Relaxed point defects in ZrGeO4 (P-421m)

Each is one defect in a periodic cell, named by the atoms that it adds and removes. Nearby atoms may have rearranged, and its site needn't be the most stable one. Unless it was free, the lattice is the bulk crystal's, which may come from another functional.

One O vacancy (Ge16O63Zr16, charge +2), loosely relaxed in r2SCAN:
95
Lattice="0 9.2583 -6.1824 9.2583 0 -6.1824 -9.2583 0 -6.1824" pbc="T T T"
Ge -2.341 9.229 -16.186
Ge 2.311 9.253 -16.155
O -0.959 7.866 -16.133
O -1.399 5.564 -14.785
O -3.274 8.298 -14.793
O 1.347 8.325 -14.776
Ge -0.013 6.928 -14.748
O -0.848 3.171 -13.287
O -3.831 6.049 -13.277
O 0.836 6.065 -13.299
O -5.527 7.739 -13.28
O -0.885 7.776 -13.276
O 3.799 7.833 -13.304
Zr -2.313 4.615 -13.181
Zr 2.295 4.606 -13.24
Zr 2.323 9.249 -13.18
Zr -2.383 9.184 -13.132
O 3.24 5.55 -11.595
Zr -0.001 6.929 -11.562
Zr 4.694 7.001 -11.593
Zr 0.024 2.355 -11.55
Zr -4.595 6.993 -11.513
O 6.12 8.432 -11.481
O -1.427 0.885 -11.408
O -3.16 3.745 -11.428
O 1.498 3.814 -11.424
O -1.444 5.45 -11.433
O -6.042 5.527 -11.361
O -7.822 8.408 -11.428
O -3.163 8.411 -11.394
O 1.465 8.366 -11.448
Ge 2.489 4.8 -10.163
O -3.703 1.354 -9.95
O -5.577 3.253 -9.952
Ge -6.955 4.615 -9.964
Ge -2.323 4.628 -9.973
Ge 6.924 4.622 -9.988
O -8.316 5.993 -9.954
O 5.546 6 -9.958
O -0.919 7.874 -9.958
O 3.687 7.856 -9.96
Ge 2.311 9.235 -9.989
O 0.946 1.444 -9.878
O -0.869 3.258 -9.87
O 3.587 3.269 -9.938
O 0.961 5.904 -9.939
O -3.68 6.009 -9.945
O -5.565 7.891 -9.937
O 3.226 5.537 -8.651
O -1.466 0.843 -8.582
O -6.005 0.912 -8.603
O 3.264 0.933 -8.604
Ge -4.641 2.299 -8.564
Ge 4.608 2.316 -8.564
O -7.901 3.67 -8.628
O -3.247 3.663 -8.594
O 5.964 3.694 -8.6
O -5.998 5.57 -8.59
O -1.379 5.577 -8.605
Ge 0.004 6.921 -8.566
Ge -4.608 6.96 -8.556
Ge 4.645 6.958 -8.58
O -3.221 8.349 -8.589
O 1.38 8.279 -8.599
Ge -0.206 2.101 -8.546
O 0.873 1.492 -7.153
O -0.816 3.182 -7.153
O -3.79 1.428 -7.093
O -8.401 1.469 -7.101
O 5.495 1.5 -7.101
O -5.508 3.143 -7.115
O 3.649 3.155 -7.135
O 0.842 5.959 -7.137
O -3.734 6.108 -7.124
O -0.811 7.807 -7.102
Zr -6.96 0.006 -6.998
Zr 6.998 0.053 -7.013
Zr -2.315 4.632 -6.997
Zr 2.509 4.82 -6.85
Zr -4.638 2.31 -5.377
Zr 0.03 2.339 -5.371
Zr 4.626 2.29 -5.362
Zr -0.022 6.939 -5.361
O 3.169 0.839 -5.262
O -6.111 0.859 -5.251
O -1.445 0.866 -5.286
O -3.205 3.779 -5.265
O 1.495 3.807 -5.293
O -1.473 5.481 -5.262
Ge -2.28 0.032 -3.792
O -3.695 1.395 -3.773
O 0.947 1.368 -3.782
O -0.944 3.257 -3.785
O -1.348 0.963 -2.438
Ge 0.002 2.315 -2.396

One O vacancy (Ge16O63Zr16, charge +1, atomic moments summing to 0.7 μB), loosely relaxed in r2SCAN:
95
Lattice="0 9.2583 -6.1824 9.2583 0 -6.1824 -9.2583 0 -6.1824" pbc="T T T"
Ge -2.355 9.214 -16.2
O -0.958 7.859 -16.149
O -1.372 5.561 -14.785
Ge -0.006 6.937 -14.753
O -3.268 8.304 -14.797
O 1.348 8.334 -14.787
O -0.869 3.161 -13.295
O -3.776 6.089 -13.263
O 0.859 6.093 -13.294
O -5.488 7.797 -13.267
O -0.881 7.79 -13.296
O 3.757 7.781 -13.288
Zr -2.307 4.63 -13.181
Zr 2.332 4.642 -13.183
Zr 2.325 9.251 -13.182
Zr -2.367 9.202 -13.133
Zr 0.005 2.343 -11.572
Zr 0.003 6.942 -11.56
Zr 4.634 6.938 -11.553
O 1.454 3.769 -11.491
Zr -4.602 6.99 -11.523
O 1.453 8.401 -11.45
O 6.083 8.395 -11.483
O -1.452 0.86 -11.42
O -3.153 3.747 -11.435
O -6.059 5.51 -11.419
O -1.444 5.464 -11.435
O 3.176 5.485 -11.44
O -7.819 8.412 -11.434
O -3.163 8.409 -11.405
Ge 2.315 0 -9.978
O -3.71 1.354 -9.966
O -5.572 3.258 -9.954
Ge -6.957 4.613 -9.967
Ge -2.32 4.633 -9.979
Ge 6.942 4.621 -9.989
Ge 2.348 4.66 -9.998
O -8.31 5.998 -9.954
O 5.586 6.008 -9.957
O -0.943 7.901 -9.956
O 3.696 7.896 -9.961
Ge 2.311 9.251 -9.988
O 0.949 1.437 -9.897
O 3.702 3.226 -9.946
O -0.878 3.261 -9.888
O -3.689 6 -9.95
O 0.918 6.018 -9.946
O -5.574 7.883 -9.939
O -6.008 0.939 -8.603
O -1.458 0.85 -8.602
O 3.275 0.916 -8.601
Ge -0.19 2.118 -8.563
Ge -4.632 2.306 -8.57
Ge 4.634 2.304 -8.575
O -7.888 3.683 -8.592
O -3.24 3.664 -8.605
O 5.994 3.693 -8.593
O -6.002 5.565 -8.614
O -1.398 5.589 -8.603
O 3.305 5.617 -8.601
Ge -4.625 6.942 -8.558
Ge -0.007 6.945 -8.576
Ge 4.653 6.967 -8.568
O -3.246 8.323 -8.58
O 1.38 8.307 -8.593
O 0.869 1.487 -7.157
O -0.822 3.176 -7.156
O -8.415 1.449 -7.106
O -3.777 1.433 -7.114
O 5.493 1.487 -7.103
O 3.675 3.147 -7.142
O -5.481 3.166 -7.111
O 0.834 5.983 -7.144
O -3.784 6.066 -7.108
O -0.823 7.805 -7.103
Zr -6.948 0.016 -6.997
Zr 6.967 0.02 -7.008
Zr -2.311 4.632 -7
Zr 2.478 4.788 -6.937
Zr -4.627 2.315 -5.376
Zr 0.034 2.339 -5.375
Zr 4.619 2.308 -5.373
Zr -0.003 6.931 -5.372
O -6.097 0.859 -5.252
O -1.439 0.871 -5.292
O 3.156 0.864 -5.27
O -3.172 3.768 -5.268
O 1.487 3.799 -5.285
O -1.447 5.469 -5.27
Ge -2.283 0.028 -3.795
O -3.667 1.369 -3.773
O 0.947 1.38 -3.775
O -0.932 3.257 -3.779
O -1.358 0.953 -2.424
Ge 0.005 2.319 -2.389

One Zr vacancy (Ge16O64Zr15, charge -4), loosely relaxed in r2SCAN:
95
Lattice="0 9.2583 -6.1824 9.2583 0 -6.1824 -9.2583 0 -6.1824" pbc="T T T"
O -0.934 7.869 -16.105
O -1.399 5.589 -14.788
O -3.251 8.319 -14.779
Ge -0.01 6.92 -14.734
O 1.382 8.258 -14.734
O -0.884 3.198 -13.471
O 0.802 6.024 -13.281
O -3.758 6.071 -13.282
O -5.503 7.813 -13.283
O -0.85 7.8 -13.265
O 3.763 7.808 -13.284
Zr 2.103 4.416 -13.088
Zr -2.217 4.527 -13.129
Zr -4.632 6.946 -11.569
Zr 4.627 6.946 -11.586
O 3.177 5.493 -11.47
Zr 0.023 6.901 -11.541
O 6.083 8.397 -11.472
O -1.468 0.857 -11.385
O -3.219 3.802 -11.423
O 1.461 3.78 -11.388
O -6.082 5.49 -11.437
O -1.488 5.533 -11.423
O -7.77 8.35 -11.419
O -3.178 8.398 -11.438
O 1.479 8.369 -11.449
Ge -2.302 0.009 -10.008
Ge 2.274 0.04 -9.968
O -5.574 3.238 -9.961
Ge -2.274 4.589 -9.969
Ge 2.305 4.616 -10.009
Ge 6.932 4.64 -9.977
Ge -6.911 4.657 -9.96
O -8.33 5.998 -9.956
O 5.563 6.011 -9.952
O -0.928 7.885 -9.96
Ge -2.344 9.226 -9.96
Ge 2.327 9.248 -9.977
O 0.998 1.319 -9.923
O -3.704 1.377 -9.916
O 3.702 3.246 -9.921
O -0.996 3.312 -9.92
O -3.687 6.003 -9.935
O 0.935 6.015 -9.917
O -5.569 7.884 -9.932
O 3.698 7.877 -9.949
Ge 0.001 2.315 -8.799
O -7.888 3.68 -8.685
O -5.987 0.916 -8.602
O -1.383 0.928 -8.598
O 3.315 0.931 -8.551
Ge -4.656 2.303 -8.552
Ge 4.652 2.323 -8.553
O -3.317 3.696 -8.554
O 1.386 3.699 -8.596
O 5.983 3.713 -8.607
O 3.254 5.564 -8.6
Ge 0.007 6.965 -8.552
O 1.397 8.298 -8.609
O -6.026 5.543 -8.542
O -1.384 5.629 -8.547
Ge -4.628 6.943 -8.545
Ge 4.63 6.942 -8.544
O -3.228 8.341 -8.54
O -8.378 1.427 -7.287
O -3.769 1.464 -7.084
O 0.86 1.454 -7.123
O 5.551 1.515 -7.099
O -5.547 3.115 -7.095
O -0.861 3.172 -7.125
O 3.773 3.164 -7.082
O -3.764 6.077 -7.1
O 0.857 6.087 -7.084
O -0.793 7.866 -7.095
Zr -2.287 0.023 -7.006
Zr 2.3 0.012 -7.001
Zr -2.309 4.608 -7.001
Zr 2.295 4.603 -7.007
Zr -7.053 0.09 -6.946
Zr 7.161 0.214 -6.909
Zr -4.665 2.326 -5.357
Zr -0.001 2.316 -5.435
Zr 4.674 2.29 -5.359
Zr -0.015 6.969 -5.358
O -1.465 0.85 -5.273
O 3.205 0.834 -5.266
O -3.203 3.79 -5.266
O 1.463 3.782 -5.274
O -1.478 5.514 -5.268
O -6.039 0.821 -5.243
O 0.959 1.357 -3.852
O -0.957 3.273 -3.851
O -3.686 1.385 -3.775
O -1.366 0.946 -2.505
Ge 0 2.315 -2.427

One Zr vacancy (Ge16O64Zr15, charge -3, atomic moments summing to 0.8 μB), loosely relaxed in r2SCAN:
95
Lattice="0 9.2583 -6.1824 9.2583 0 -6.1824 -9.2583 0 -6.1824" pbc="T T T"
O -0.936 7.872 -16.108
O -1.398 5.59 -14.788
O -3.246 8.324 -14.781
Ge -0.011 6.919 -14.739
O 1.378 8.278 -14.75
O -0.883 3.197 -13.463
O 0.806 6.031 -13.283
O -3.758 6.071 -13.286
O -5.503 7.814 -13.289
O -0.843 7.811 -13.273
O 3.762 7.81 -13.287
Zr 2.099 4.413 -13.09
Zr -2.216 4.529 -13.136
Zr -4.634 6.948 -11.588
Zr 4.627 6.945 -11.586
O 3.175 5.489 -11.48
Zr 0.025 6.91 -11.543
O 6.084 8.398 -11.48
O -1.461 0.871 -11.373
O -3.207 3.794 -11.416
O 1.447 3.771 -11.374
O -6.082 5.491 -11.439
O -1.478 5.521 -11.416
O -7.777 8.361 -11.414
O -3.177 8.398 -11.441
O 1.479 8.372 -11.448
Ge -2.31 0.001 -10.014
Ge 2.314 0 -9.97
O -5.569 3.242 -9.961
Ge -2.317 4.633 -9.972
Ge 2.312 4.624 -10.014
Ge 6.931 4.641 -9.974
Ge -6.91 4.658 -9.957
O -8.327 6.002 -9.956
O 5.562 6.012 -9.954
O -0.931 7.881 -9.96
O 3.699 7.875 -9.951
Ge -2.345 9.225 -9.957
Ge 2.328 9.246 -9.974
O 0.996 1.317 -9.907
O -3.702 1.375 -9.918
O 3.699 3.249 -9.924
O -0.992 3.306 -9.911
O -3.696 6.012 -9.94
O 0.937 6.014 -9.921
O -5.562 7.876 -9.936
Ge 0.007 2.309 -8.716
O -7.889 3.68 -8.683
O -5.986 0.917 -8.602
O -1.369 0.945 -8.61
O 3.296 0.934 -8.567
Ge -4.658 2.302 -8.556
Ge 4.654 2.324 -8.557
O -3.293 3.691 -8.573
O 1.369 3.684 -8.608
O 5.983 3.712 -8.606
O -1.378 5.606 -8.568
O 3.249 5.56 -8.601
Ge 0.009 6.967 -8.557
O 1.396 8.298 -8.608
O -6.025 5.544 -8.541
Ge -4.628 6.943 -8.543
Ge 4.63 6.942 -8.549
O -3.229 8.34 -8.539
O -8.38 1.429 -7.28
O -3.759 1.472 -7.092
O 0.86 1.454 -7.121
O 5.544 1.508 -7.101
O -5.54 3.121 -7.099
O -0.859 3.17 -7.129
O 3.762 3.156 -7.089
O -3.76 6.074 -7.105
O 0.847 6.075 -7.093
O -0.801 7.857 -7.098
Zr -2.295 0.017 -6.998
Zr 2.307 0.006 -6.989
Zr -7.051 0.094 -6.952
Zr -2.311 4.615 -6.988
Zr 2.303 4.61 -6.997
Zr 7.163 0.216 -6.909
Zr -4.659 2.329 -5.36
Zr -0.001 2.316 -5.406
Zr 4.667 2.287 -5.36
Zr -0.016 6.964 -5.36
O -1.466 0.849 -5.272
O 3.202 0.836 -5.265
O -3.199 3.788 -5.265
O 1.464 3.783 -5.273
O -1.475 5.51 -5.267
O -6.049 0.83 -5.236
O -3.69 1.383 -3.775
O 0.96 1.356 -3.846
O -0.959 3.273 -3.844
O -1.367 0.946 -2.503
Ge 0 2.314 -2.421

One Ge vacancy (Ge15O64Zr16, charge -4), loosely relaxed in r2SCAN:
95
Lattice="0 9.2583 -6.1824 9.2583 0 -6.1824 -9.2583 0 -6.1824" pbc="T T T"
O -0.859 7.781 -16.269
Ge -2.278 9.071 -16.17
Ge 2.372 9.151 -16.199
O -1.372 5.591 -14.856
O -3.277 8.315 -14.776
Ge -0.003 7.072 -14.74
O 1.387 8.409 -14.665
O -0.966 7.915 -13.389
O -3.755 6.097 -13.302
O -5.521 7.804 -13.332
O 3.778 7.85 -13.268
O -0.777 3.252 -13.207
Zr 2.092 4.679 -13.163
Zr -2.148 4.782 -13.15
O 0.695 6.161 -13.189
Zr 7.162 9.201 -13.165
Zr -7.14 9.12 -13.149
Zr 4.623 6.946 -11.589
Zr -4.67 6.986 -11.642
Zr -0.223 7.38 -11.564
O -1.618 0.949 -11.458
O 1.584 3.7 -11.454
O -3.278 3.932 -11.53
O -6.092 5.473 -11.475
O 3.166 5.505 -11.474
O -1.562 5.75 -11.452
O -7.663 8.116 -11.45
O -3.168 8.42 -11.475
O 6.099 8.369 -11.474
O 1.463 8.531 -11.505
Zr -0.013 2.323 -11.215
O 1.103 1.136 -10.204
O -1.111 3.491 -10.163
O 0.868 6.109 -10.08
O -5.653 3.212 -10.049
Ge 6.897 4.608 -9.993
Ge -6.868 4.656 -9.986
Ge -2.379 4.744 -10.022
Ge 2.278 4.81 -9.987
O 5.58 6.018 -9.971
O 3.678 7.865 -9.97
Ge -2.384 9.228 -9.987
O -3.757 1.391 -9.861
O 3.751 3.231 -9.871
O -3.711 6.068 -9.931
O -5.549 7.823 -9.9
O -8.23 6.062 -9.756
O -1.023 7.826 -9.759
O -1.401 0.815 -8.785
O 1.408 3.807 -8.778
O 3.365 0.912 -8.684
O -3.378 3.724 -8.679
O 1.37 8.301 -8.676
Ge -4.778 2.312 -8.59
Ge 4.773 2.317 -8.591
O -7.899 3.706 -8.617
O 3.282 5.564 -8.592
Ge 0.007 6.817 -8.557
Ge 4.632 6.939 -8.563
O -6.074 0.921 -8.544
O 6.065 3.71 -8.548
O -1.39 5.494 -8.479
O -5.996 5.551 -8.536
Ge -4.621 6.933 -8.512
O -3.253 8.325 -8.537
O 5.589 1.383 -7.155
O 0.967 5.968 -7.208
Zr -2.205 0.43 -7.068
O -3.883 1.541 -7.099
O 3.889 3.084 -7.095
O -5.599 3.231 -7.145
Zr 2.213 4.198 -7.062
O -3.772 6.033 -7.083
Zr 2.434 0.265 -7.011
O -8.489 1.391 -7.026
Zr -2.424 4.361 -7.018
O -0.671 7.744 -7
O 1.405 2.014 -6.727
O -1.399 2.61 -6.733
Zr 4.929 2.214 -5.394
Zr -4.911 2.401 -5.395
Zr 0.228 6.5 -5.38
O -5.959 0.672 -5.348
Zr 0.003 2.315 -5.322
O -1.459 5.356 -5.324
O -1.129 0.478 -5.225
O 3.353 0.803 -5.226
O -3.344 3.818 -5.229
O 1.129 4.152 -5.223
O -3.605 1.412 -3.862
Ge 2.362 0.022 -3.809
O 0.982 1.425 -3.711
O -0.986 3.207 -3.712
O -1.361 0.924 -2.432
Ge -0.005 2.321 -2.297

One interstitial O atom (Ge16O65Zr16, charge -2), loosely relaxed in r2SCAN:
97
Lattice="0 9.2583 -6.1824 9.2583 0 -6.1824 -9.2583 0 -6.1824" pbc="T T T"
O -0.9 7.984 -16.148
Ge -2.379 9.24 -16.128
O -1.39 5.608 -14.785
Ge 0.042 6.939 -14.764
O -3.246 8.264 -14.771
O 1.404 8.326 -14.749
O -5.547 7.904 -13.373
O -0.913 3.16 -13.304
O 0.857 6.028 -13.296
O -0.841 7.794 -13.295
O 3.785 7.811 -13.266
Zr 2.091 4.323 -13.173
Zr -2.357 4.723 -13.175
O -3.851 6.141 -13.233
Zr -2.355 9.218 -13.154
Zr 7.14 9.158 -13.149
Zr -0.098 2.119 -11.59
Zr 0.037 6.91 -11.583
Zr 4.534 6.9 -11.562
Zr -4.935 7.164 -11.563
O -3.202 3.783 -11.471
O 3.12 5.405 -11.504
O -6.056 5.475 -11.47
O -1.446 5.473 -11.469
O -1.997 1.197 -11.416
O 1.356 3.71 -11.362
O -7.261 8.062 -11.417
O 6.097 8.347 -11.432
O -3.231 8.401 -11.439
O 1.463 8.421 -11.443
O 0.899 1.275 -9.966
O -5.518 3.224 -9.994
O -0.939 3.177 -9.982
Ge -6.862 4.637 -10.012
Ge -2.397 4.62 -10.013
Ge 2.313 4.589 -10.001
Ge 6.945 4.671 -10.002
O -3.74 6.035 -9.993
O 0.994 6.014 -9.966
O 5.537 6.003 -9.952
O -8.318 6.082 -9.981
O -0.934 7.853 -9.986
O 3.649 7.867 -9.952
Ge -2.319 9.217 -9.972
Ge 2.378 0.017 -9.946
O 3.721 3.256 -9.95
O -3.785 1.304 -9.777
O -5.473 7.955 -9.777
O -7.956 3.787 -8.777
O -1.304 5.471 -8.778
O -6.079 0.939 -8.573
O -1.404 0.933 -8.567
O 3.245 0.994 -8.589
Ge -0.043 2.319 -8.582
Ge 4.672 2.313 -8.553
O -3.223 3.741 -8.559
O 1.389 3.651 -8.603
O 6.002 3.722 -8.602
O -6.035 5.518 -8.56
O 3.255 5.537 -8.601
Ge 0.017 6.88 -8.607
Ge 4.587 6.945 -8.553
O -3.179 8.32 -8.573
O 1.275 8.358 -8.589
Ge -4.638 2.397 -8.542
Ge -4.621 6.862 -8.542
O 5.549 1.355 -7.191
O -3.785 1.447 -7.084
O 0.841 1.466 -7.111
O -8.062 1.997 -7.137
O 3.851 3.117 -7.05
O -5.476 3.202 -7.085
O -0.858 3.231 -7.114
O -3.783 6.057 -7.084
O 0.913 6.097 -7.122
O -1.197 7.262 -7.136
Zr 2.353 0.039 -6.971
Zr -7.141 0.101 -6.968
Zr 2.358 4.532 -6.991
Zr -2.093 4.938 -6.988
Zr 4.936 2.092 -5.381
Zr -4.537 2.362 -5.379
Zr -0.039 2.352 -5.398
Zr 0.099 7.138 -5.407
O -1.463 0.837 -5.262
O 3.232 0.857 -5.256
O 1.446 3.786 -5.287
O -3.12 3.853 -5.321
O -6.1 0.913 -5.25
O -1.354 5.548 -5.18
Ge 2.319 0.042 -3.789
O -3.651 1.39 -3.772
O 0.934 1.405 -3.804
O -0.996 3.243 -3.782
O -1.275 0.9 -2.405
Ge -0.018 2.379 -2.425
O 0 0 -0.002

One interstitial Zr atom (Ge16O64Zr17, charge +4), loosely relaxed in r2SCAN:
97
Lattice="0 9.2583 -6.1824 9.2583 0 -6.1824 -9.2583 0 -6.1824" pbc="T T T"
O -0.914 7.982 -16.028
O -1.411 5.633 -14.889
O -3.268 8.262 -14.859
Ge -0.125 6.926 -14.667
O 1.414 8.081 -14.669
O -0.756 3.327 -13.404
O 0.689 5.865 -13.281
O -3.699 6.141 -13.313
O -5.391 7.891 -13.28
O 3.982 7.946 -13.335
Zr -2.129 4.836 -13.161
O -0.91 7.731 -13.201
Zr -2.449 9.056 -13.174
Zr 6.743 9.193 -13.212
Zr 2.192 4.34 -13.117
Zr -0.477 2.491 -11.569
Zr -4.553 6.892 -11.636
Zr 4.611 6.865 -11.567
O -1.506 0.798 -11.474
O -2.79 3.576 -11.482
O 2.969 5.58 -11.527
Zr 0.188 6.916 -11.55
O 6.189 8.257 -11.455
O 1.549 8.435 -11.494
O -1.43 5.56 -11.377
O -7.647 8.176 -11.393
O -3.225 8.427 -11.372
O 1.517 3.526 -11.315
O -6.243 5.701 -11.337
Ge -2.383 0.006 -9.985
O -3.716 1.358 -9.981
O 0.495 1.381 -9.955
Zr 2.38 1.813 -10.015
O 3.838 3.342 -10.009
Ge -6.877 4.47 -10.008
Ge 6.995 4.64 -10.024
Ge -2.286 4.665 -9.952
Ge 2.371 4.791 -9.97
O -3.723 5.878 -9.987
O 5.498 5.959 -9.972
O -8.395 6.06 -9.978
O 3.718 7.924 -10.006
O -0.833 7.973 -10.037
O -5.411 3.364 -9.94
O 0.923 5.977 -9.889
Ge -7.03 7.265 -9.897
O -5.385 7.898 -9.893
O -0.898 3.39 -9.782
O -7.815 3.614 -8.688
O 1.622 3.578 -8.697
O -6.193 5.761 -8.691
O -3.136 8.227 -8.688
O -6.026 1.001 -8.592
Ge -4.592 2.327 -8.558
O -3.155 3.658 -8.555
O 6.154 3.785 -8.576
O -1.414 5.731 -8.612
O 3.234 5.667 -8.564
Ge -4.481 6.891 -8.561
Ge 0.025 7.034 -8.576
Ge 4.596 6.973 -8.601
O 1.448 8.325 -8.604
O -1.556 0.925 -8.511
Ge -0.278 2.213 -8.477
Ge 4.842 2.532 -8.466
O 3.376 1.266 -8.368
O -3.762 1.384 -7.187
O 0.804 1.357 -7.191
O -0.819 7.975 -7.18
O 5.596 1.573 -7.054
O -5.373 3.274 -7.116
O -3.79 6.02 -7.111
O 0.75 6.093 -7.087
Zr -6.974 0.037 -6.959
Zr 2.424 0.031 -7.02
O -8.437 1.519 -7.007
O -0.699 3.282 -7.046
O 3.954 3.469 -7.035
Zr 2.168 4.633 -7.012
Zr -2.186 4.706 -7.035
O -5.996 1.105 -5.46
Zr -4.218 2.211 -5.436
Zr 0.045 2.202 -5.362
Zr 4.674 2.416 -5.391
Zr -0.258 7.202 -5.43
O -1.637 0.989 -5.331
O 3.19 0.958 -5.295
O 1.595 3.661 -5.287
O -3.099 3.846 -5.303
O -1.44 5.58 -5.263
Ge -2.226 0.018 -3.806
Ge 2.389 0.035 -3.807
O 0.922 1.307 -3.754
O -0.871 3.264 -3.825
O -3.667 1.416 -3.652
O -1.397 0.963 -2.388
Ge -0.013 2.249 -2.387

One interstitial Ge atom (Ge17O64Zr16, charge +4), loosely relaxed in r2SCAN:
97
Lattice="0 9.2583 -6.1824 9.2583 0 -6.1824 -9.2583 0 -6.1824" pbc="T T T"
Ge 2.054 7.711 -16.122
O -0.873 7.936 -16.032
O -1.363 5.561 -14.931
O -3.247 8.269 -14.876
Ge -0.115 6.881 -14.658
O 1.346 8.171 -14.564
O -0.817 3.272 -13.38
O 0.705 5.856 -13.286
O -3.677 6.156 -13.324
O -5.379 7.919 -13.258
O 3.942 7.926 -13.342
Zr 2.284 4.374 -13.164
Zr -2.087 4.867 -13.153
O -0.991 7.604 -13.196
Zr -2.431 9.038 -13.164
Zr 6.75 9.207 -13.233
Zr -0.339 2.454 -11.592
Zr -4.56 6.839 -11.632
Zr 0.235 6.935 -11.568
Zr 4.624 6.909 -11.561
O -1.444 0.807 -11.464
O -2.895 3.673 -11.501
O 2.967 5.636 -11.528
O 6.251 8.245 -11.459
O -7.772 8.269 -11.514
O 1.541 8.475 -11.521
O -6.129 5.548 -11.437
O -1.348 5.503 -11.362
O -3.272 8.453 -11.376
O 1.582 3.548 -11.297
Ge -2.345 0.017 -9.991
O -3.681 1.363 -10.008
Ge 2.372 2.125 -10.026
O 3.801 3.338 -10.029
Ge -6.862 4.566 -9.987
Ge 6.944 4.575 -10.015
Ge -2.261 4.65 -9.96
Ge 2.384 4.869 -9.965
O -3.694 5.898 -9.973
O 5.496 5.947 -9.979
O -8.225 6.181 -9.967
O -0.851 7.938 -10.032
O 3.709 7.929 -9.993
Ge -2.238 9.243 -9.987
O 0.747 1.403 -9.935
O -5.46 3.327 -9.927
O 0.939 6.019 -9.878
O -5.473 7.802 -9.911
O -0.914 3.295 -9.822
O 1.638 3.581 -8.755
O -7.856 3.68 -8.689
O -3.196 8.229 -8.681
O -6.008 0.995 -8.624
O 3.244 1.298 -8.638
Ge -4.582 2.302 -8.581
O -3.175 3.635 -8.577
O -6.055 5.592 -8.55
O -1.393 5.657 -8.599
Ge 0.018 7.029 -8.573
Ge 4.602 6.987 -8.59
O 1.431 8.357 -8.558
O -1.469 0.888 -8.519
Ge -0.185 2.192 -8.501
Ge 4.794 2.486 -8.492
O 6.102 3.767 -8.538
O 3.247 5.672 -8.535
Ge -4.54 6.826 -8.538
O -3.786 1.329 -7.189
O 0.861 1.404 -7.155
O -0.886 7.908 -7.196
O 5.407 1.448 -7.068
O -5.371 3.181 -7.098
O -0.674 3.274 -7.082
O 3.865 3.372 -7.073
O -3.753 6.036 -7.074
O 0.752 6.087 -7.083
Zr -6.912 0.128 -6.961
Zr 2.532 0.172 -7.04
O -8.383 1.575 -7.049
Zr -2.234 4.627 -7.038
Zr 2.138 4.6 -6.98
Zr -0.328 7.125 -5.466
Zr -4.29 2.124 -5.425
Zr 0.039 2.204 -5.363
Zr 4.668 2.483 -5.381
O -1.588 0.925 -5.333
O 3.191 0.97 -5.276
O -6.165 1.191 -5.259
O -3.14 3.762 -5.296
O -1.443 5.487 -5.259
O 1.524 3.717 -5.237
Ge 2.356 0.031 -3.81
O -0.922 3.216 -3.812
O 0.923 1.325 -3.75
O -3.639 1.411 -3.649
O -1.389 0.939 -2.37
Ge -0.016 2.275 -2.398

One interstitial Ge atom (Ge17O64Zr16, charge +2), loosely relaxed in r2SCAN:
97
Lattice="0 9.2583 -6.1824 9.2583 0 -6.1824 -9.2583 0 -6.1824" pbc="T T T"
O -0.591 8.049 -16.135
Ge 1.215 8.915 -16.083
O -1.423 5.603 -14.95
O -3.186 8.28 -14.928
Ge -0.118 6.864 -14.66
O 1.149 8.208 -14.332
O -3.68 6.013 -13.413
O -0.838 3.161 -13.294
O -1.145 7.631 -13.277
O 3.744 7.805 -13.326
Zr -2.012 4.806 -13.163
Zr 2.314 4.849 -13.21
O 0.522 5.844 -13.179
O -5.234 7.855 -13.244
Zr -6.878 9.14 -13.222
Zr -2.673 9.166 -13.165
O -7.973 8.346 -11.685
Zr 0.112 2.379 -11.62
Zr -4.413 6.519 -11.582
Zr -0.126 7.178 -11.555
O 1.727 3.624 -11.467
O -3.249 4.015 -11.506
O -6.172 5.535 -11.479
O 3.212 5.519 -11.46
Zr 4.654 7.115 -11.546
O 6.182 8.458 -11.454
O -1.382 0.926 -11.407
O -1.474 5.587 -11.358
O -3.147 8.235 -11.395
O 1.471 8.456 -11.441
O 0.922 6.029 -10.052
Ge -2.255 0.079 -9.976
Ge 3.537 0.211 -9.961
O -5.566 3.267 -10.025
O -0.965 3.276 -10.009
Ge -6.923 4.602 -9.988
Ge -2.267 4.618 -9.964
Ge 6.89 4.61 -10.03
Ge 2.309 4.733 -9.99
O 5.514 5.965 -10.022
O -5.26 7.747 -10.003
Ge -2.348 9.199 -9.983
O -3.635 1.419 -9.918
O 0.742 1.406 -9.88
O -0.944 7.88 -9.858
O 3.691 7.893 -9.92
O 3.769 3.308 -9.824
O -3.607 5.944 -9.807
O -8.272 6.076 -9.826
O 1.339 3.701 -8.711
O -6.003 0.973 -8.61
Ge -4.659 2.349 -8.59
O -7.865 3.705 -8.586
O -3.244 3.669 -8.617
O 6.138 3.708 -8.582
O -1.328 5.523 -8.562
O -5.997 5.617 -8.634
O 3.222 5.574 -8.555
Ge 0.032 6.892 -8.581
Ge 4.614 6.873 -8.591
O 1.413 8.298 -8.634
O -1.414 0.926 -8.484
Ge -0.131 2.356 -8.539
Ge 4.807 2.462 -8.469
Ge -4.51 6.929 -8.503
O -3.207 8.344 -8.503
O 3.492 1.09 -8.356
O -5.519 3.329 -7.225
O 0.946 6.006 -7.207
O -8.437 1.385 -7.134
O 5.7 1.543 -7.071
O -3.839 1.553 -7.08
O 0.979 1.638 -7.102
O -0.867 3.208 -7.084
O -0.82 7.683 -7.084
Zr 7.211 0.038 -6.985
O 3.89 3.252 -7.024
Zr 2.234 4.373 -7.024
Zr -2.371 4.619 -7.027
O -3.791 6.073 -7.03
Zr 2.365 0.114 -6.928
O -5.974 0.919 -5.456
Zr -4.879 2.654 -5.455
Zr 0.173 6.586 -5.458
Zr -0.129 2.262 -5.368
Zr 4.836 2.309 -5.38
O -1.474 0.724 -5.312
O -3.128 3.664 -5.269
O -1.505 5.498 -5.281
O 3.288 0.843 -5.249
O 1.29 3.919 -5.245
Ge 2.343 0.043 -3.801
O -3.946 1.194 -3.833
O 0.975 1.403 -3.82
O -0.927 3.254 -3.773
O -1.387 0.968 -2.522
Ge 0.064 2.328 -2.414
